Relaxed structures from a DFT study of one triplet O2 molecule in amorphous SiO2 with one OH group to six Si (modelled as Si36O75H6)

They can include metastable forms, forms that only their symmetry keeps from distorting, and reference structures, such as a clean host or a free molecule. Many lattices were held, and may come from another functional. Learned potentials proposed many of the starting structures, and made any amorphous part.

A cell of the film with one added O2 (6 H, 77 O and 36 Si atoms, net moment 2 μB), relaxed in r2SCAN+rVV10:
119
Lattice="11.6697 0.0801 -0.1627 0.0801 11.7104 -0.3259 -0.1618 -0.3244 12.2447" pbc="T T T"
O 9.503 11.663 -0.329
O 7.844 7 -0.186
H 10.724 7.065 -0.194
Si 8.147 2.821 -0.111
O 0.576 5.238 -0.138
O 1.858 2.897 0.091
O 1.627 8.463 0.231
O 0.054 1.035 0.332
Si 1.623 1.324 0.298
Si 1.929 4.49 0.306
Si 5.283 2.526 0.588
O 9.504 2.491 0.716
O 4.758 0.997 0.803
Si 10.267 1.049 0.84
O 6.866 2.556 0.852
Si 8.215 7.142 1.374
O 9.678 6.435 1.535
O 4.526 3.458 1.65
O 2.295 0.785 1.679
Si 1.309 8.578 1.825
O 2.213 4.767 1.87
O 4.192 10.578 1.882
Si 3.839 0.436 2.034
O 8.397 8.636 2.02
O 0.39 9.885 2.055
O 7.05 6.388 2.243
O 0.509 7.226 2.217
O 10.379 0.688 2.405
Si 3.632 4.448 2.561
O 5.264 8.286 2.589
O 4.456 5.804 2.709
Si 10.825 6.712 2.665
O 2.655 8.648 2.728
H 0.518 10.485 2.805
Si 4.1 9.347 2.927
Si 5.678 6.784 3.02
O 11.129 5.299 3.342
O 4.223 1.171 3.401
Si 8.968 8.818 3.546
O 10.213 7.787 3.723
O 11.207 2.762 3.824
Si 10.833 1.193 3.861
O 3.318 3.674 3.935
O 9.386 10.312 3.951
O 0.513 0.268 4.439
Si 10.732 4.184 4.411
Si 3.811 2.252 4.515
O 4.323 9.861 4.455
O 5.894 6.672 4.625
O 7.824 8.415 4.6
O 9.138 4.164 4.785
O 7.176 0.016 4.939
O 9.672 0.999 4.97
Si 8.794 11.436 4.977
O 5.157 2.506 5.343
O 2.619 1.642 5.405
Si 7.061 7.353 5.518
H 6.455 0.073 5.579
Si 1.514 0.511 5.708
O 11.527 4.539 5.776
O 2.311 10.825 5.783
Si 3.856 10.328 5.932
O 8.053 6.206 6.044
Si 8.385 4.638 6.151
O 7.082 3.782 6.503
O 8.956 11.03 6.544
Si 5.57 3.277 6.687
O 4.664 -0.104 6.781
O 6.457 8.157 6.754
O 0.625 1.077 6.903
O 4.545 4.52 6.899
O 4.047 9.133 7.009
Si 11.047 4.607 7.315
O 9.429 4.48 7.387
Si 5.22 8.282 7.768
O 11.126 10.346 7.845
O 5.485 2.178 7.876
Si 9.823 11.315 7.879
O 2.371 5.759 7.971
O 11.468 5.994 8
O 1.126 8.177 7.995
Si 3.949 5.411 8.112
Si 4.846 0.731 8.191
O 10.186 1.172 8.219
O 0.044 3.29 8.25
O 4.688 6.832 8.196
Si 0.01 1.689 8.252
Si 1.171 6.66 8.568
Si 0.699 9.553 8.75
O 1.973 10.545 8.759
O 3.433 0.916 8.959
O 5.838 -0.107 9.134
O 5.785 8.996 9.087
H 8.227 5.423 9.176
O 9.006 11.047 9.234
O 4.185 4.481 9.4
O 0.893 1.242 9.511
O 7.381 5.625 9.598
Si 2.171 0.281 9.741
Si 5.798 10.386 9.892
O 10.15 4.396 10.158
O 1.225 6.77 10.199
O 0.313 9.215 10.289
O 10.362 3.24 10.49
O 4.416 10.401 10.71
O 7.912 1.416 10.906
O 7.067 10.588 10.871
Si 8.282 -0.184 10.96
Si 4.384 4.305 10.975
H 0.48 5.313 11.223
Si 7.176 5.399 11.185
Si 0.507 7.886 11.194
O 4.762 2.751 11.342
O 2.24 0.229 11.352
O 10.691 7.482 11.441
H 4.324 11.081 11.394
O 5.588 5.256 11.478
O 7.929 4.035 11.665
O 3.019 4.737 11.7

A cell of the film with one added O2 (6 H, 77 O and 36 Si atoms, net moment 2 μB), relaxed in r2SCAN+rVV10:
119
Lattice="11.6697 0.0801 -0.1627 0.0801 11.7104 -0.3259 -0.1618 -0.3244 12.2447" pbc="T T T"
O 9.576 11.496 -0.397
O 8.14 6.706 -0.079
Si 2.043 4.456 0.058
Si 1.629 1.317 0.213
O 1.534 8.51 0.159
O 0.059 1.039 0.262
Si 5.285 2.535 0.475
O 10.489 4.567 0.465
O 9.43 2.305 0.585
O 4.731 1.023 0.745
O 6.875 2.536 0.667
Si 10.279 0.942 0.772
O 11.274 4.103 1.28
O 4.593 3.52 1.539
Si 8.228 7.009 1.497
O 2.268 0.866 1.638
O 2.223 4.749 1.642
Si 1.178 8.573 1.746
O 4.098 10.592 1.795
Si 3.802 0.463 1.973
O 8.441 8.563 1.977
O 0.234 9.87 1.956
O 9.546 6.26 2.08
O 0.406 7.189 2.12
O 6.886 6.416 2.192
O 10.412 0.726 2.368
Si 3.603 4.453 2.423
O 5.135 8.332 2.608
O 4.335 5.842 2.7
O 2.515 8.684 2.657
H 0.298 10.425 2.744
Si 10.855 6.781 2.892
Si 3.953 9.392 2.872
Si 5.555 6.825 3.009
O 4.212 1.16 3.349
Si 8.982 8.872 3.494
Si 10.754 1.311 3.831
O 11.049 2.904 3.803
O 3.263 3.644 3.772
O 11.317 5.542 3.805
O 10.372 8.07 3.759
O 9.18 10.421 3.827
Si 3.801 2.274 4.431
O 4.108 9.957 4.387
O 0.433 0.438 4.49
O 7.896 8.3 4.528
Si 10.735 4.271 4.602
O 5.827 6.715 4.605
O 9.557 1.08 4.898
O 9.134 4.398 4.917
Si 8.688 11.515 4.928
O 7.064 0.175 5.029
O 5.166 2.541 5.227
O 2.629 1.71 5.375
Si 6.986 7.419 5.492
H 6.343 -0.002 5.647
Si 1.449 0.678 5.74
O 2.187 10.965 5.842
Si 3.708 10.387 5.892
O 11.483 4.274 6.038
O 7.829 6.278 6.243
Si 8.309 4.747 6.275
O 7.074 3.76 6.528
O 8.947 11.003 6.453
Si 5.554 3.245 6.612
O 6.355 8.425 6.566
O 4.615 -0.123 6.75
O 4.501 4.468 6.781
O 0.62 1.352 6.931
O 3.884 9.147 6.92
O 9.332 4.621 7.542
Si 10.958 4.562 7.539
Si 5.132 8.353 7.612
O 11.182 10.333 7.655
O 5.432 2.149 7.801
Si 9.834 11.231 7.784
O 2.407 5.732 7.915
O 4.739 6.831 7.914
O 1.118 8.141 7.858
Si 3.998 5.416 7.982
O 11.501 5.963 8.097
Si 4.817 0.704 8.161
O 10.144 1.094 8.204
Si -0.064 1.693 8.347
O 11.468 3.353 8.462
Si 1.226 6.658 8.496
Si 0.697 9.514 8.623
O 2 10.46 8.725
O 3.409 0.874 8.947
O 5.646 8.981 8.989
O 5.829 -0.128 9.094
H 8.351 5.457 9.062
O 9.09 10.837 9.153
O 4.363 4.568 9.296
O 0.853 1.115 9.521
O 7.607 5.784 9.591
Si 2.166 0.194 9.723
Si 5.794 10.339 9.83
O 1.406 6.878 10.109
O 0.219 9.183 10.145
Si 8.435 11.32 10.549
O 4.461 10.399 10.718
O 7.935 1.191 10.764
O 7.121 10.401 10.752
Si 4.55 4.312 10.861
H 0.968 5.459 10.88
Si 7.389 5.297 11.109
Si 0.503 7.887 11.075
O 4.799 2.728 11.206
O 2.233 0.115 11.334
O 8.061 3.822 11.307
O 10.74 7.308 11.262
O 5.797 5.177 11.409
H 4.406 11.085 11.401
O 3.201 4.756 11.6
O 0.64 4.854 11.577
H 10.762 6.433 11.678
Si 7.99 2.334 11.92
O 1.792 2.532 12.127

A cell of the film (6 H, 75 O and 36 Si atoms), relaxed in r2SCAN+rVV10:
117
Lattice="11.6697 0.0801 -0.1627 0.0801 11.7104 -0.3259 -0.1618 -0.3244 12.2447" pbc="T T T"
O 9.536 11.658 -0.382
H 10.827 6.907 -0.261
O 7.962 6.918 -0.187
O 1.946 2.84 -0.032
Si 1.956 4.437 0.169
O 1.581 8.508 0.193
Si 1.672 1.288 0.265
O 0.108 1.003 0.354
Si 5.345 2.559 0.498
O 9.573 2.507 0.568
O 6.938 2.64 0.694
O 4.842 1.027 0.758
Si 10.29 1.056 0.79
Si 8.25 7.073 1.386
O 2.372 0.808 1.65
O 4.6 3.507 1.561
O 2.216 4.724 1.739
O 9.675 6.329 1.688
Si 1.276 8.59 1.79
O 4.251 10.601 1.841
Si 3.921 0.463 1.989
O 8.436 8.587 1.979
O 0.329 9.874 2.045
O 7.006 6.384 2.191
O 0.514 7.207 2.177
O 10.33 0.749 2.373
Si 3.641 4.463 2.45
O 4.402 5.855 2.624
O 5.255 8.318 2.617
Si 10.864 6.727 2.739
O 2.639 8.697 2.66
H 0.434 10.453 2.813
Si 4.082 9.386 2.897
Si 5.648 6.793 2.979
O 4.302 1.205 3.351
Si 8.978 8.825 3.505
O 11.223 5.408 3.574
O 10.29 7.892 3.717
Si 10.739 1.253 3.845
O 11.09 2.829 3.818
O 3.345 3.693 3.83
O 9.297 10.348 3.881
Si 3.825 2.281 4.443
O 4.224 9.928 4.424
O 0.414 0.347 4.471
Si 10.716 4.225 4.525
O 7.854 8.338 4.543
O 5.884 6.63 4.577
O 7.081 -0.002 4.936
O 9.557 1.032 4.929
O 9.117 4.299 4.866
Si 8.71 11.444 4.935
O 2.597 1.683 5.287
O 5.141 2.528 5.317
Si 7.007 7.368 5.483
H 6.37 0.061 5.587
Si 1.461 0.621 5.695
O 2.238 10.928 5.794
O 11.486 4.372 5.945
Si 3.775 10.397 5.904
Si 8.325 4.696 6.233
O 7.924 6.25 6.181
O 7.058 3.769 6.528
O 8.916 10.991 6.485
O 6.344 8.288 6.604
Si 5.533 3.292 6.668
O 4.626 -0.064 6.75
O 4.52 4.55 6.832
O 0.655 1.287 6.907
O 3.948 9.202 6.983
O 9.344 4.543 7.493
Si 10.967 4.565 7.464
Si 5.157 8.353 7.682
O 11.125 10.303 7.736
Si 9.808 11.253 7.806
O 5.398 2.211 7.868
O 1.099 8.125 7.939
O 2.355 5.721 7.953
Si 3.951 5.446 8.05
O 11.446 5.961 8.084
O 4.647 6.887 8.081
Si 4.796 0.748 8.175
O 10.156 1.11 8.151
Si -0.042 1.684 8.301
O 11.536 3.355 8.354
Si 1.171 6.631 8.561
Si 0.661 9.499 8.69
O 1.95 10.468 8.746
O 3.372 0.879 8.935
O 5.773 9.028 8.998
O 5.807 -0.072 9.114
H 8.213 5.51 9.055
O 9.034 10.957 9.181
O 4.278 4.551 9.341
O 0.828 1.131 9.525
O 7.412 5.767 9.534
Si 2.137 0.204 9.726
Si 5.803 10.393 9.845
O 1.284 6.781 10.183
O 0.217 9.157 10.217
O 4.44 10.363 10.691
O 7.974 1.377 10.784
O 7.087 10.579 10.81
Si 8.321 -0.222 10.895
Si 4.446 4.316 10.91
H 0.467 5.207 11.06
Si 7.264 5.396 11.098
O 4.778 2.746 11.248
Si 0.489 7.86 11.154
O 2.245 0.132 11.333
O 8.08 4.013 11.402
O 5.686 5.205 11.449
O 10.709 7.366 11.415
H 4.333 11.048 11.366
O 3.057 4.735 11.607
O 0.403 4.769 11.924
Si 8.067 2.504 11.964

A cell of the film with one added O2 (6 H, 77 O and 36 Si atoms, net moment 2 μB), relaxed in r2SCAN+rVV10:
119
Lattice="12.0737 -0.1073 0.0112 -0.1102 12.2191 0.2477 0.0128 0.2441 11.6212" pbc="T T T"
O 5.668 4.13 0.22
O 10.561 4.151 0.226
Si 4.096 4.451 0.199
Si 12.013 3.473 0.319
O 5.144 8.596 0.617
O 11.838 1.928 0.706
O 7.689 2.51 0.669
Si 11.221 7.583 0.657
O 2.621 9.28 0.776
O 5.715 0.741 0.948
Si 7.323 0.95 0.897
Si 7.142 4.015 0.858
O 7.745 8.405 0.918
O 10.346 8.807 1.246
O 0.826 4.34 1.458
O 10.365 -0.059 1.629
Si 4.02 9.219 1.582
O 3.475 4.246 1.677
O 3.24 0.683 1.827
H 0.089 5.964 1.824
O 11.797 6.755 1.937
Si 4.717 0.051 2.018
Si 11.446 1.063 2.015
Si 8.892 8.771 1.958
O 4.527 10.683 2.043
O 7.945 0.522 2.358
O 7.104 4.465 2.403
O 0.69 0.399 2.501
Si 2.086 4.073 2.486
O 8.533 10.224 2.538
Si 2.114 0.989 2.943
O 3.79 8.291 2.88
Si 9.055 11.703 2.856
O 1.981 2.596 3.11
O 8.906 7.664 3.139
H 0.741 7.821 3.08
O 10.853 2.051 3.16
O 5.262 0.405 3.493
O 1.954 5.164 3.642
O 1.204 8.454 3.663
Si 7.3 3.952 3.923
O 8.812 3.429 4.095
Si 2.738 8.331 4.125
O 6.262 2.755 4.186
O 2.492 0.294 4.336
Si 10.253 2.81 4.448
O 9.629 11.694 4.378
Si 5.69 1.363 4.718
Si 9.486 7.66 4.651
O 11.249 4.022 4.842
O 10.68 6.591 4.777
O 6.996 5.155 4.94
O 10.041 9.141 4.987
O 3.051 9.646 5.008
O 3.024 7.033 5.057
Si 2.26 5.621 5.181
Si 9.549 10.567 5.54
O 6.808 0.602 5.621
O 4.37 1.622 5.625
O 10.109 1.829 5.73
Si 11.349 5.419 5.66
O 8.3 7.31 5.682
O 5.478 10.486 5.667
Si 3.065 0.671 5.794
O 3.202 4.565 5.941
O 0.831 5.811 5.929
O 8.018 10.509 6.032
Si 7.254 6.174 6.162
Si 3.985 10.133 6.212
Si 6.664 11.295 6.401
O 1.897 1.491 6.532
O 5.859 6.865 6.579
H 2.887 4.046 6.693
O 3.396 11.53 6.804
O 10.455 10.896 6.852
O 10.565 5.332 7.072
H 0.32 10.43 7.1
Si 10.178 1.94 7.347
O 4.195 8.951 7.293
O 7.922 5.385 7.42
Si 5.321 7.864 7.734
O 1.045 10.501 7.737
O 11.733 2.171 7.751
Si 1.207 1.869 7.934
O 9.292 3.18 7.871
O 9.574 0.599 8.026
Si 9.327 4.795 7.963
O 6.496 11.255 8.03
O 6.656 8.664 8.22
Si 9.939 11.269 8.373
O 2.052 3.147 8.477
O 4.589 6.964 8.849
O 1.313 0.603 8.919
Si 7.157 10.04 8.897
O 8.764 10.274 8.858
O 4.61 1.177 9.099
Si 0.726 11.268 9.129
O 5.623 1.853 9.221
O 2.341 5.659 9.269
O 11.187 11.113 9.373
O 9.566 5.229 9.492
Si 2.108 4.131 9.754
Si 3.364 6.788 9.867
O 2.629 8.193 10.098
O 1.524 10.573 10.324
O 0.684 3.986 10.509
O 6.715 10.005 10.47
O 6.647 7.361 10.603
O 3.32 3.726 10.766
H 7.093 6.589 10.988
Si 9.637 5.461 11.074
Si 1.797 9.18 11.067
O 7.975 0.318 11.323
O 3.86 6.214 11.311
H 7.396 11.745 11.262
O 10.24 6.926 11.36
O 0.381 8.478 11.385
Si 6.562 8.703 11.478
O 8.131 5.291 11.676

A cell of the film with one added O2 (6 H, 77 O and 36 Si atoms, net moment 2 μB), relaxed in r2SCAN+rVV10:
119
Lattice="12.0737 -0.1073 0.0112 -0.1102 12.2191 0.2477 0.0128 0.2441 11.6212" pbc="T T T"
O 5.671 4.127 0.228
O 10.562 4.141 0.231
Si 4.098 4.442 0.208
Si 12.015 3.463 0.324
O 5.15 8.58 0.62
O 11.841 1.918 0.712
O 7.695 2.509 0.679
Si 11.224 7.568 0.671
O 2.633 9.285 0.772
Si 7.309 0.953 0.905
Si 7.144 4.012 0.868
O 7.752 8.389 0.917
O 5.698 0.774 0.964
O 10.351 8.796 1.254
O 0.829 4.329 1.463
O 10.35 -0.056 1.627
Si 4.031 9.219 1.578
O 3.477 4.233 1.686
O 3.219 0.656 1.833
H 0.085 5.949 1.839
Si 4.708 0.051 2.019
Si 11.435 1.059 2.021
O 11.787 6.737 1.954
Si 8.894 8.761 1.96
O 4.55 10.684 2.025
O 7.928 0.51 2.362
O 7.104 4.462 2.413
O 0.671 0.388 2.516
Si 2.086 4.059 2.492
O 8.53 10.216 2.534
O 3.794 8.302 2.883
Si 9.044 11.697 2.855
Si 2.1 0.973 2.952
O 1.978 2.582 3.114
O 8.905 7.657 3.143
H 0.738 7.812 3.084
O 10.844 2.052 3.161
O 5.244 0.396 3.499
O 1.953 5.15 3.647
O 1.204 8.452 3.655
Si 7.292 3.944 3.932
O 8.801 3.417 4.109
Si 2.736 8.331 4.124
O 6.249 2.748 4.185
O 2.478 0.281 4.346
O 9.62 11.69 4.376
Si 10.248 2.806 4.454
Si 5.677 1.357 4.72
Si 9.481 7.656 4.656
O 11.24 4.022 4.844
O 10.678 6.592 4.788
O 6.989 5.145 4.951
O 10.033 9.139 4.99
O 3.042 9.642 5.016
O 3.022 7.029 5.05
Si 2.26 5.616 5.183
Si 9.541 10.566 5.54
O 6.795 0.596 5.622
O 4.356 1.618 5.628
O 10.116 1.822 5.735
Si 11.347 5.417 5.665
O 8.293 7.305 5.683
O 5.47 10.477 5.674
Si 3.056 0.662 5.801
O 3.207 4.569 5.949
O 0.83 5.806 5.931
O 8.011 10.508 6.034
Si 7.25 6.17 6.168
Si 3.978 10.126 6.22
Si 6.655 11.29 6.405
O 1.888 1.48 6.542
O 5.854 6.859 6.584
H 2.891 4.04 6.693
O 3.391 11.523 6.814
O 10.448 10.898 6.85
O 10.567 5.329 7.08
H 0.314 10.426 7.098
O 4.186 8.941 7.299
Si 10.176 1.936 7.352
O 7.923 5.386 7.426
Si 5.315 7.857 7.739
O 1.036 10.492 7.739
O 11.73 2.168 7.765
Si 1.203 1.859 7.945
O 9.289 3.178 7.87
O 9.568 0.596 8.03
Si 9.327 4.792 7.968
O 6.488 11.25 8.034
O 6.649 8.659 8.222
Si 9.93 11.266 8.372
O 2.057 3.13 8.489
O 1.304 0.589 8.927
O 4.588 6.955 8.856
Si 7.151 10.035 8.899
O 8.757 10.267 8.852
Si 0.713 11.255 9.132
O 2.343 5.646 9.276
O 4.441 0.869 9.375
O 11.175 11.105 9.374
O 9.566 5.221 9.499
Si 2.111 4.119 9.762
Si 3.364 6.778 9.874
O 2.63 8.184 10.102
O 4.267 12.01 10.198
O 1.503 10.555 10.328
O 0.686 3.974 10.514
O 6.72 9.993 10.474
O 6.651 7.349 10.601
O 3.321 3.716 10.777
H 7.097 6.577 10.987
Si 9.64 5.453 11.08
Si 1.799 9.17 11.074
O 7.942 0.317 11.325
O 3.858 6.205 11.319
H 7.366 11.738 11.274
O 10.246 6.917 11.366
O 0.393 8.455 11.408
Si 6.567 8.689 11.478
O 8.134 5.288 11.686

A cell of the film with one added O2 (6 H, 77 O and 36 Si atoms, net moment 2 μB), relaxed in r2SCAN+rVV10:
119
Lattice="12.0737 -0.1073 0.0112 -0.1102 12.2191 0.2477 0.0128 0.2441 11.6212" pbc="T T T"
O 5.671 4.124 0.248
O 10.564 4.133 0.232
Si 4.1 4.438 0.216
Si 12.017 3.457 0.327
O 5.149 8.576 0.628
O 11.842 1.911 0.712
O 7.693 2.497 0.674
Si 11.223 7.566 0.663
O 2.626 9.262 0.78
Si 7.322 0.938 0.906
Si 7.15 4.002 0.872
O 7.75 8.389 0.923
O 5.715 0.737 0.96
O 10.349 8.793 1.247
O 0.826 4.323 1.47
Si 4.024 9.204 1.588
O 3.473 4.233 1.692
O 3.238 0.666 1.838
H 0.087 5.949 1.836
O 11.794 6.74 1.946
O 10.254 12.148 1.882
Si 4.717 0.038 2.025
Si 11.446 1.049 2.021
Si 8.897 8.757 1.962
O 4.532 10.671 2.041
O 7.944 0.509 2.367
O 7.126 4.449 2.418
O 0.688 0.384 2.51
Si 2.084 4.057 2.498
O 8.536 10.21 2.542
O 3.793 8.282 2.89
Si 9.055 11.69 2.863
Si 2.112 0.973 2.953
O 1.98 2.58 3.122
O 8.914 7.651 3.143
H 0.741 7.81 3.087
O 10.854 2.04 3.165
O 5.261 0.385 3.502
O 1.951 5.15 3.652
O 1.205 8.444 3.667
Si 7.303 3.932 3.938
O 8.81 3.4 4.123
Si 2.737 8.32 4.133
O 6.256 2.74 4.189
O 2.486 0.276 4.345
O 9.628 11.682 4.385
Si 10.259 2.791 4.459
Si 5.686 1.349 4.724
Si 9.487 7.648 4.657
O 11.248 4.011 4.848
O 10.683 6.581 4.789
O 6.997 5.135 4.953
O 10.038 9.129 4.995
O 3.049 9.634 5.02
O 3.022 7.022 5.064
Si 2.261 5.608 5.19
Si 9.547 10.556 5.548
O 6.803 0.591 5.631
O 4.363 1.609 5.628
O 10.133 1.806 5.739
Si 11.351 5.406 5.669
O 8.298 7.297 5.683
O 5.476 10.474 5.676
Si 3.061 0.656 5.801
O 3.206 4.551 5.943
O 0.833 5.796 5.941
O 8.017 10.501 6.04
Si 7.255 6.162 6.168
Si 3.984 10.12 6.222
Si 6.661 11.284 6.412
O 1.893 1.476 6.541
O 5.86 6.851 6.586
H 2.908 4.044 6.709
O 3.395 11.517 6.815
O 10.454 10.883 6.859
O 10.569 5.318 7.081
H 0.322 10.408 7.104
O 4.196 8.936 7.302
Si 10.186 1.925 7.356
O 7.928 5.38 7.428
Si 5.323 7.85 7.741
O 1.046 10.477 7.743
O 11.737 2.166 7.772
Si 1.209 1.852 7.946
O 9.289 3.165 7.865
O 9.581 0.586 8.037
Si 9.329 4.78 7.968
O 6.493 11.241 8.04
O 5.348 3.592 8.084
O 6.659 8.649 8.226
Si 9.94 11.255 8.381
O 2.065 3.12 8.495
O 1.313 0.581 8.924
O 4.595 6.947 8.857
Si 7.156 10.027 8.905
O 8.763 10.262 8.866
O 6.106 3.255 8.986
Si 0.726 11.246 9.134
O 2.352 5.636 9.275
O 11.188 11.093 9.381
O 9.568 5.205 9.499
Si 2.119 4.111 9.766
Si 3.37 6.769 9.874
O 2.632 8.174 10.102
O 1.525 10.552 10.329
O 0.694 3.971 10.52
O 6.715 9.987 10.478
O 6.65 7.342 10.611
O 3.329 3.709 10.782
H 7.1 6.573 10.998
Si 9.641 5.443 11.08
Si 1.802 9.16 11.073
O 7.972 0.302 11.334
O 3.862 6.199 11.321
H 7.393 11.728 11.276
O 10.245 6.908 11.363
O 0.387 8.456 11.393
Si 6.564 8.685 11.485
O 8.136 5.278 11.685

A cell of the film with one added O2 (6 H, 77 O and 36 Si atoms, net moment 2 μB), relaxed in r2SCAN+rVV10:
119
Lattice="12.0737 -0.1073 0.0112 -0.1102 12.2191 0.2477 0.0128 0.2441 11.6212" pbc="T T T"
O 5.671 4.129 0.221
O 10.565 4.149 0.221
Si 4.098 4.441 0.202
Si 12.012 3.463 0.319
O 5.143 8.583 0.617
O 11.827 1.919 0.707
O 7.693 2.509 0.678
Si 11.217 7.577 0.678
O 2.629 9.297 0.778
Si 7.323 0.949 0.907
Si 7.145 4.014 0.861
O 7.74 8.389 0.927
O 5.715 0.747 0.959
O 10.337 8.794 1.27
O 0.826 4.326 1.46
Si 4.027 9.216 1.584
O 3.475 4.227 1.679
O 3.236 0.661 1.832
H 0.079 5.947 1.833
O 10.249 12.141 1.873
Si 4.719 0.044 2.023
Si 11.439 1.046 2.012
O 11.784 6.736 1.952
Si 8.879 8.759 1.975
O 4.548 10.675 2.045
O 7.945 0.518 2.366
O 7.103 4.467 2.405
O 0.684 0.386 2.499
Si 2.085 4.058 2.487
O 8.518 10.216 2.547
Si 2.108 0.974 2.944
O 3.788 8.287 2.88
Si 9.051 11.693 2.859
O 1.977 2.581 3.11
H 0.735 7.813 3.089
O 10.839 2.026 3.16
O 8.887 7.655 3.157
O 5.257 0.397 3.499
O 1.958 5.151 3.643
O 1.201 8.453 3.66
Si 7.296 3.949 3.924
O 8.808 3.425 4.093
Si 2.734 8.327 4.124
O 6.257 2.752 4.186
O 2.477 0.282 4.34
Si 10.248 2.8 4.442
O 9.633 11.686 4.378
Si 5.681 1.362 4.721
Si 9.477 7.652 4.667
O 11.256 4.013 4.804
O 10.671 6.583 4.787
O 6.995 5.151 4.944
O 10.035 9.133 4.994
O 3.051 9.642 5.008
O 3.014 7.028 5.057
Si 2.256 5.613 5.181
Si 9.549 10.563 5.543
O 6.794 0.599 5.629
O 4.355 1.624 5.619
Si 11.343 5.396 5.646
O 10.101 1.839 5.739
O 8.297 7.303 5.704
O 5.482 10.473 5.67
Si 3.057 0.664 5.794
O 3.199 4.564 5.949
O 0.822 5.798 5.925
O 8.019 10.513 6.038
Si 7.249 6.164 6.172
Si 3.987 10.127 6.211
Si 6.661 11.291 6.407
O 1.889 1.477 6.54
O 5.853 6.851 6.591
H 2.883 4.044 6.699
O 3.404 11.526 6.802
O 10.458 10.894 6.851
O 10.554 5.269 7.05
H 0.314 10.45 7.097
O 4.19 8.943 7.293
Si 10.17 1.933 7.356
O 7.916 5.368 7.426
Si 5.315 7.858 7.74
O 1.047 10.529 7.726
O 11.727 2.171 7.755
Si 1.2 1.866 7.939
O 9.274 3.157 7.904
O 9.574 0.586 8.028
Si 9.319 4.773 7.967
O 6.492 11.248 8.036
O 10.967 8.038 8.118
O 6.651 8.657 8.222
Si 9.938 11.257 8.374
O 2.053 3.143 8.476
O 11.957 7.489 8.587
O 1.303 0.608 8.935
O 4.582 6.965 8.861
Si 7.155 10.033 8.9
O 8.762 10.264 8.857
Si 0.723 11.27 9.13
O 2.338 5.653 9.276
O 11.185 11.101 9.376
O 9.578 5.237 9.485
Si 2.11 4.124 9.756
Si 3.358 6.783 9.878
O 2.617 8.184 10.115
O 1.521 10.564 10.319
O 0.688 3.97 10.511
O 6.719 9.995 10.475
O 6.65 7.351 10.603
O 3.324 3.719 10.764
H 7.097 6.579 10.988
Si 9.643 5.462 11.07
Si 1.795 9.182 11.08
O 7.972 0.316 11.333
O 3.855 6.206 11.32
H 7.394 11.743 11.272
O 10.247 6.926 11.36
O 0.382 8.489 11.426
Si 6.563 8.692 11.48
O 8.137 5.286 11.674

A cell of the film with one added O2 (6 H, 77 O and 36 Si atoms, net moment 2 μB), relaxed in r2SCAN+rVV10:
119
Lattice="12.0737 -0.1073 0.0112 -0.1102 12.2191 0.2477 0.0128 0.2441 11.6212" pbc="T T T"
Si 4.12 4.423 0.239
O 5.691 4.101 0.252
O 10.6 4.159 0.302
Si -0.012 3.603 0.364
Si 11.22 7.56 0.618
O 5.129 8.577 0.597
O 7.701 2.473 0.702
O 11.959 1.952 0.788
O 2.604 9.242 0.78
Si 7.295 0.923 0.937
Si 7.169 3.985 0.881
O 7.722 8.395 0.934
O 5.683 0.77 0.994
O 10.337 8.785 1.19
O 0.882 4.384 1.492
O 10.364 -0.016 1.622
Si 4.013 9.2 1.572
O 3.518 4.232 1.728
H 0.121 5.981 1.818
O 3.206 0.654 1.856
O 11.802 6.763 1.913
Si 8.903 8.748 1.939
Si 4.689 0.034 2.035
O 4.518 10.673 2.008
Si 11.464 1.075 2.051
O 7.932 0.482 2.386
O 7.154 4.452 2.422
Si 2.122 4.071 2.529
O 8.575 10.205 2.524
O 0.665 0.379 2.593
Si 9.072 11.69 2.849
O 3.799 8.292 2.888
Si 2.102 0.977 2.988
O 10.84 2.089 3.146
O 1.98 2.588 3.134
O 8.932 7.625 3.105
H 0.758 7.836 3.076
O 5.24 0.353 3.516
O 1.998 5.149 3.695
O 1.217 8.449 3.681
Si 7.314 3.928 3.942
O 6.293 2.702 4.144
Si 2.753 8.334 4.139
O 8.832 3.447 4.168
O 2.506 0.288 4.373
O 9.666 11.663 4.362
Si 10.277 2.811 4.465
Si 9.494 7.614 4.623
Si 5.708 1.33 4.713
O 10.69 6.55 4.771
O 11.29 3.999 4.885
O 10.046 9.097 4.949
O 6.958 5.103 4.972
O 3.065 9.651 5.022
O 3.046 7.045 5.081
Si 2.288 5.632 5.227
Si 9.574 10.524 5.511
O 6.829 0.569 5.609
O 4.401 1.624 5.631
O 8.301 7.262 5.645
O 10.168 1.769 5.696
Si 11.371 5.408 5.683
O 5.505 10.446 5.673
Si 3.101 0.669 5.819
O 3.23 4.6 6.019
O 0.848 5.825 5.956
O 8.046 10.482 6.015
Si 7.259 6.142 6.169
Si 4.009 10.121 6.226
Si 6.693 11.264 6.395
O 1.939 1.494 6.561
O 5.872 6.845 6.587
H 2.899 4.059 6.747
O 10.492 10.818 6.819
O 3.449 11.529 6.823
O 10.585 5.329 7.095
H 0.374 10.377 7.063
Si 10.202 1.893 7.309
O 4.208 8.933 7.306
O 7.947 5.376 7.433
Si 5.335 7.844 7.741
O 1.102 10.472 7.695
O 11.745 2.144 7.753
O 9.296 3.141 7.779
O 9.603 0.532 7.955
Si 1.217 1.841 7.954
Si 9.345 4.75 7.959
O 6.529 11.231 8.024
O 6.675 8.637 8.221
Si 9.968 11.203 8.331
O 2.058 3.101 8.537
O 8.787 10.23 8.845
O 1.309 0.556 8.912
O 4.617 6.941 8.863
Si 7.179 10.014 8.894
Si 0.756 11.213 9.094
O 2.387 5.613 9.282
O 11.218 11.019 9.323
O 9.594 5.105 9.51
Si 2.127 4.102 9.797
Si 3.398 6.749 9.883
O 2.651 8.147 10.108
O 1.56 10.528 10.292
O 9.931 2.09 10.387
O 10.486 1.006 10.507
O 0.696 4.003 10.547
O 6.725 9.98 10.464
O 6.663 7.332 10.612
O 3.324 3.693 10.825
H 7.116 6.568 11.004
Si 9.663 5.409 11.082
Si 1.807 9.142 11.054
O 3.89 6.181 11.331
O 10.248 6.892 11.319
O 0.378 8.454 11.342
H 7.297 11.696 11.304
O 7.9 0.252 11.369
Si 6.558 8.681 11.476
O 8.155 5.249 11.681
